Relaxed surfaces of Cu2O3 (Fdd2)

Miller indices refer to the conventional cell with roughly a = 11.7 Å, b = 9.5 Å, c = 3.4 Å. A slab's termination, or an adsorbate's site, needn't be the most stable one. Unless it was free, the lattice is the bulk crystal's, which may come from another functional.

A (111) slab (32 Cu and 48 O atoms), relaxed in r2SCAN+U with the first 34 atoms held:
80
Lattice="7.6063 0 0 -1.5818 8.2175 0 0 0 26.7758" pbc="T T F"
Cu 1.236 3.538 11.336
Cu 4.249 7.647 11.336
O 3.803 2.843 11.373
O -0.791 6.951 11.373
O 2.948 0.052 11.537
O 5.961 4.16 11.537
Cu 1.165 0.432 11.829
Cu 4.178 4.54 11.829
Cu 6.37 2.369 11.884
Cu 1.776 6.478 11.884
O 6.956 0.651 12.219
O 2.362 4.759 12.219
O 1.646 2.126 12.491
O 4.658 6.235 12.491
Cu 3.429 2.108 12.97
Cu -1.165 6.216 12.97
O 5.244 2.268 13.388
O 0.65 6.377 13.388
O 0 3.954 13.742
O 3.012 8.062 13.742
O 0.791 0.215 14.532
Cu 5.83 0.911 14.494
O 3.803 4.324 14.532
Cu 1.236 5.02 14.494
O 2.948 1.533 14.696
O 5.961 5.642 14.696
Cu 1.165 1.913 14.988
Cu 6.37 3.851 15.043
Cu 4.178 6.022 14.988
Cu 1.776 7.959 15.043
O 6.956 2.132 15.378
O 2.362 6.241 15.378
O 1.646 3.607 15.65
O 4.658 7.716 15.65
O 3.244 7.076 6.918
O 2.955 5.789 7.045
O 0.054 1.846 7.728
O 2.363 3.627 7.994
Cu 1.749 1.904 8.243
O -0.786 5.513 8.192
Cu 4.272 6.328 8.247
O 3.579 1.529 8.274
Cu 1.614 5.206 8.457
O 1.246 6.926 8.521
O 5.838 2.861 8.622
Cu 4.107 3.247 8.613
Cu -0.475 7.183 8.77
Cu 6.43 1.186 8.885
O 5.365 7.611 8.972
O 4.631 4.878 9.332
O 1.598 0.572 9.45
Cu 3.426 0.578 9.84
Cu 6.452 4.707 9.769
O 0.689 4.825 10.133
O 5.213 0.813 10.257
O 0.01 2.462 10.596
O 3.007 6.603 10.574
Cu 3.421 3.51 16.088
Cu -1.149 7.747 16.146
O 5.205 3.766 16.568
O 0.679 7.892 16.565
O 0 5.444 16.94
O 4.611 1.32 16.961
O 0.558 1.849 17.526
Cu 5.78 2.433 17.736
Cu 1.264 6.492 17.673
O 2.847 2.918 17.853
O 6.057 7.26 17.915
Cu 1.026 3.473 18.092
Cu 3.347 1.101 18.222
Cu 6.287 5.457 18.152
Cu 4.273 7.471 18.499
O 6.828 3.732 18.622
Cu 3.602 4.451 18.632
O 2.427 7.613 18.615
O 1.746 5.058 18.686
O 6.186 1.068 18.943
Cu 0.398 0.971 19.069
O 4.725 5.729 19.158
O 2.07 0.888 19.48

A (310) slab (24 Cu and 36 O atoms), relaxed in r2SCAN+U:
60
Lattice="3.4891 0 0 0 15.5291 0 0 0 24.8948" pbc="T T F"
O 3.205 13.245 7.481
O 3.146 1.625 7.608
O 0.248 14.483 7.607
O 0.422 4.232 7.681
O 0.629 9.704 7.836
Cu 1.809 8.357 7.863
O 3.079 6.958 7.983
Cu 2.468 5.152 8.405
Cu 0.857 2.652 8.473
Cu 2.656 0.22 8.647
Cu 0.976 13.275 8.856
Cu 0.115 10.212 9.518
O 1.413 1.229 9.551
O 2.029 3.601 9.644
O 2.464 8.79 9.598
O 1.375 11.605 9.592
O 1.354 6.006 9.737
O 2.247 14.307 9.739
Cu 0.093 7.338 9.76
Cu 0.858 4.569 10.741
Cu 2.528 2.13 10.794
O 3.08 10.534 11.29
Cu 1.76 11.874 11.402
O 0.621 13.269 11.386
O 0.551 7.918 11.478
Cu 1.736 14.681 11.49
O 2.995 0.521 11.638
O 0.4 3.089 11.709
O 3.221 5.538 11.727
Cu 2.68 8.954 12.255
Cu 0.935 6.501 12.639
O 1.476 9.917 13.168
O 2.144 12.366 13.185
O 1.25 14.934 13.257
Cu 3.481 0.774 13.404
O 2.296 7.537 13.417
O 2.366 2.186 13.509
Cu 0.015 3.581 13.493
O 1.336 4.921 13.605
Cu 0.784 13.325 14.101
Cu 2.603 10.886 14.154
Cu 1.838 8.117 15.135
O 0.502 1.148 15.156
O 3.099 9.449 15.158
O 3.12 3.85 15.303
O 0.719 6.665 15.297
O 0.285 11.854 15.251
O 3.158 14.226 15.344
Cu 1.859 5.243 15.377
Cu 2.72 2.18 16.039
Cu 0.911 15.235 16.248
Cu 2.602 12.803 16.422
Cu 0.723 10.303 16.49
O 1.335 8.497 16.911
Cu 0.065 7.098 17.032
O 2.373 5.751 17.059
O 2.167 11.223 17.214
O 1.993 0.972 17.288
O 1.402 13.83 17.287
O 1.46 2.209 17.413

A (111) slab (16 Cu and 24 O atoms), relaxed in r2SCAN+U with the first 17 atoms held:
40
Lattice="5.0946 0 0 0.5974 6.1343 0 0 0 26.4216" pbc="T T F"
O 0.553 1.386 11.019
Cu 2.108 5.039 10.981
O 3.31 2.347 11.183
Cu 4.058 0.685 11.475
Cu 4.512 3.737 11.53
O 5.552 5.225 11.865
O 2.407 0.07 12.137
Cu 1.368 1.519 12.616
O 5.26 2.889 13.034
O 2.503 3.797 13.388
Cu 0.913 4.163 14.14
O 4.453 0.511 14.178
O 2.115 1.471 14.342
Cu 3.46 5.943 14.634
Cu 3.318 2.861 14.688
O 4.357 4.349 15.024
O 1.81 5.329 15.296
O 4.247 5.149 7.23
Cu 2.622 0.337 7.719
O 1.799 2.019 7.847
O 4.465 3.038 8.176
Cu 0.155 1.471 8.396
Cu 5.467 4.494 8.399
O 1.466 5.925 8.399
O 3.679 0.944 9.101
Cu 2.626 2.449 9.451
O 1.363 3.757 9.844
O 3.69 4.658 10.228
Cu 0.174 0.654 15.782
O 4.053 2.01 16.201
O 1.295 2.91 16.572
O 3.794 5.627 17.144
Cu 4.808 3.265 17.335
O 0.905 0.582 17.547
Cu 2.147 1.967 17.85
Cu 2.239 5.001 17.763
O 3.161 3.462 18.227
O 0.622 4.433 18.488
Cu 4.701 5.932 18.65
O 3.083 1.102 19.132

A (311) slab (40 Cu and 60 O atoms), relaxed in r2SCAN+U with the first 40 atoms held:
100
Lattice="7.8952 0 0 -2.3128 9.9233 0 0 0 26.6753" pbc="T T F"
O 3.136 4.266 11.395
O 1.979 9.228 11.395
O 0.527 3.958 11.5
O -0.629 8.92 11.5
O 5.67 4.144 11.566
O 4.514 9.106 11.566
Cu 5.66 0.544 11.694
Cu 4.503 5.506 11.694
O 4.475 1.962 12.045
O 3.318 6.924 12.045
O 7.083 1.644 12.11
O 5.927 6.605 12.11
O 1.723 1.835 12.196
O 0.566 6.797 12.196
Cu 0.556 0.728 12.997
Cu 1.386 3.39 13.033
Cu -0.601 5.689 12.997
Cu 0.23 8.352 13.033
Cu 5.334 3.23 13.077
Cu 4.177 8.192 13.077
O 0.823 4.954 13.915
O -0.334 9.915 13.915
O 6.11 4.646 14.02
O 4.953 9.607 14.02
O 3.357 4.832 14.086
O 2.201 9.794 14.086
Cu 3.347 1.232 14.214
Cu 2.191 6.193 14.214
O 4.77 2.331 14.631
O 2.162 2.65 14.565
O 3.614 7.293 14.631
O 1.005 7.612 14.565
O 7.305 2.523 14.716
O 6.148 7.485 14.716
Cu 6.138 1.415 15.518
Cu 4.982 6.377 15.518
Cu 3.021 3.918 15.597
Cu -0.927 4.078 15.553
Cu 1.865 8.879 15.597
Cu -2.083 9.04 15.553
O 4.821 1.534 7.33
O 3.664 6.496 7.33
O 1.933 4.888 7.378
O 0.776 9.85 7.378
O 5.471 4.253 7.838
O 4.314 9.214 7.838
Cu 3.649 4.663 7.862
Cu 2.493 9.625 7.862
Cu 2.999 1.544 8.065
Cu 1.843 6.506 8.065
Cu 6.077 2.539 8.244
Cu 4.921 7.501 8.244
O -0.281 3.407 8.836
O -1.437 8.369 8.836
Cu 0.084 0.083 8.871
O 3.055 3.206 8.863
Cu -1.073 5.045 8.871
O 1.899 8.168 8.863
O 1.621 0.968 9.398
O 6.783 1.321 9.445
O 0.465 5.929 9.398
O 5.626 6.283 9.445
O 4.136 1.117 9.825
O 2.979 6.079 9.825
Cu 2.859 0.052 10.519
Cu -0.268 2.57 10.54
Cu 3.755 2.731 10.525
Cu 1.703 5.013 10.519
Cu -1.425 7.532 10.54
Cu 2.599 7.693 10.525
O 2.192 0.545 16.388
O 7.57 0.691 16.44
O 1.036 5.506 16.388
O 6.414 5.652 16.44
O 4.96 0.352 16.544
O 3.803 5.313 16.544
Cu 1.074 1.908 16.67
Cu -0.082 6.87 16.67
O 2.506 3.007 17.174
O -0.076 3.303 17.217
O 1.35 7.969 17.174
O -1.233 8.265 17.217
O 5.178 3.257 17.486
O 4.022 8.218 17.486
Cu 0.96 4.648 17.981
Cu -0.197 9.61 17.981
Cu 3.852 2.124 18.094
Cu 4.747 4.907 18.121
Cu 2.696 7.086 18.094
Cu 3.591 9.869 18.121
Cu 6.612 2.464 18.398
Cu 5.456 7.426 18.398
O 2.805 0.954 18.937
O 1.649 5.916 18.937
O 5.253 1.43 19.048
O 4.097 6.392 19.048
O -0.053 1.188 19.14
O -1.21 6.15 19.14
O 7.187 0.092 19.52
O 6.031 5.053 19.52

A (001) slab (24 Cu and 36 O atoms), relaxed in r2SCAN+U with the first 23 atoms held:
60
Lattice="7.6063 0 0 1.5818 7.44 0 0 0 24.6072" pbc="T T F"
O 6.752 2.596 10.559
O 2.436 4.844 10.559
O 3.803 0 10.723
Cu 4.968 2.377 10.985
Cu 4.22 5.063 10.985
O 3.153 2.344 11.431
O 6.035 5.096 11.431
O 0 0 11.596
Cu 2.567 0.646 11.857
Cu 6.621 6.794 11.857
O 5.449 1.124 12.304
O 3.739 6.316 12.304
O 0.791 3.72 12.468
Cu 7.232 1.343 12.729
Cu 1.956 6.097 12.729
O 1.441 1.376 13.176
O 7.747 6.064 13.176
O 4.594 3.72 13.34
Cu 2.027 3.074 13.602
Cu 7.161 4.366 13.602
O 6.752 2.596 14.048
O 2.436 4.844 14.048
O 3.803 0 14.212
O 3.487 3.559 6.353
Cu 4.569 4.785 7.136
O 2.8 2.951 7.309
O 3.61 0.484 7.665
O 6.091 5.353 7.757
O 3.238 5.849 7.764
O 0.066 0.054 8.145
Cu 1.875 0.208 8.144
Cu 4.112 2.17 8.377
Cu 6.453 6.912 8.522
Cu 1.555 5.711 8.647
O 0.875 3.89 8.936
O 5.484 1.121 9.056
Cu 7.252 1.335 9.354
O 1.498 1.468 9.549
O 7.637 6.069 9.633
O 4.58 3.641 9.714
Cu 2.035 3.125 10.129
Cu 7.109 4.375 10.081
Cu 4.989 2.399 14.504
Cu 4.238 5.014 14.591
O 3.151 2.261 14.9
O 0.1 0.042 15.091
O 6.146 5.084 15.053
Cu 2.487 0.569 15.314
Cu 6.647 6.874 15.336
O 5.448 1.166 15.8
O 3.718 6.286 15.871
Cu 7.27 1.447 16.129
Cu 1.893 6.093 16.194
Cu 2.539 3.095 16.441
O 4.031 3.971 16.449
O 1.434 1.59 16.548
Cu 7.426 4.461 16.746
O 7.743 6.242 16.654
O 6.821 2.873 17.088
O 1.63 4.484 17.238

A (011) slab (28 Cu and 42 O atoms), relaxed in r2SCAN+U with the first 22 atoms held:
70
Lattice="5.0946 0 0 0 11.8226 0 0 0 25.6134" pbc="T T F"
Cu 2.705 0.555 11.074
Cu 0.158 2.401 11.074
O 1.055 0.97 11.876
O 3.602 1.986 11.876
Cu 2.562 3.51 11.95
O 1.36 4.942 11.987
O 3.907 9.837 11.987
Cu 0.015 11.268 11.95
O 3.698 5.911 12.086
O 1.151 8.867 12.086
Cu 2.108 6.466 12.713
Cu 4.655 8.312 12.713
O 0.457 6.881 13.515
O 3.004 7.897 13.515
O 3.31 3.925 13.626
Cu 4.512 5.357 13.589
Cu 1.965 9.421 13.589
O 0.762 10.853 13.626
O 3.101 0 13.725
O 0.553 2.956 13.725
Cu 1.51 0.555 14.352
Cu 4.058 2.401 14.352
O 1.542 3.827 6.846
O 2.722 3.233 7.016
O 0.219 11.67 7.299
Cu 1.354 2.285 7.839
Cu 3.9 0.51 8.078
O 4.716 2.143 8.432
O 2.178 0.845 8.623
Cu 3.708 3.683 8.672
Cu 1.154 11.141 8.734
O 2.569 5.04 8.827
O 4.878 5.886 8.804
O 2.348 8.887 8.811
O 0.003 9.758 8.809
Cu 3.327 6.488 9.505
Cu 0.78 8.32 9.498
Cu 0.647 5.344 10.288
O 1.664 6.879 10.265
O 4.225 7.908 10.273
Cu 3.192 9.426 10.304
O 4.296 0.023 10.423
O 1.748 2.953 10.437
O 4.519 3.928 10.362
O 1.967 10.822 10.401
O 4.968 0.945 15.147
O 2.392 1.975 15.181
Cu 1.367 3.535 15.229
Cu 3.928 11.246 15.213
O 0.168 4.963 15.262
O 5.002 8.832 15.346
O 2.676 9.861 15.291
O 2.5 5.96 15.389
Cu 0.904 6.499 16.003
Cu 3.418 8.3 15.996
O 4.435 2.847 16.778
O 4.358 6.929 16.817
O 1.797 7.888 16.835
Cu 0.737 9.401 16.834
O 2.126 3.966 16.932
Cu 3.365 5.381 16.858
O 4.664 10.838 16.915
Cu 2.9 2.388 17.559
Cu 0.418 0.475 17.733
Cu 2.657 11.375 18.033
Cu 0.272 3.472 18.162
O 3.746 0.965 18.306
O 4.345 4.863 18.298
O 1.546 10.064 18.285
O 1.301 1.963 18.403
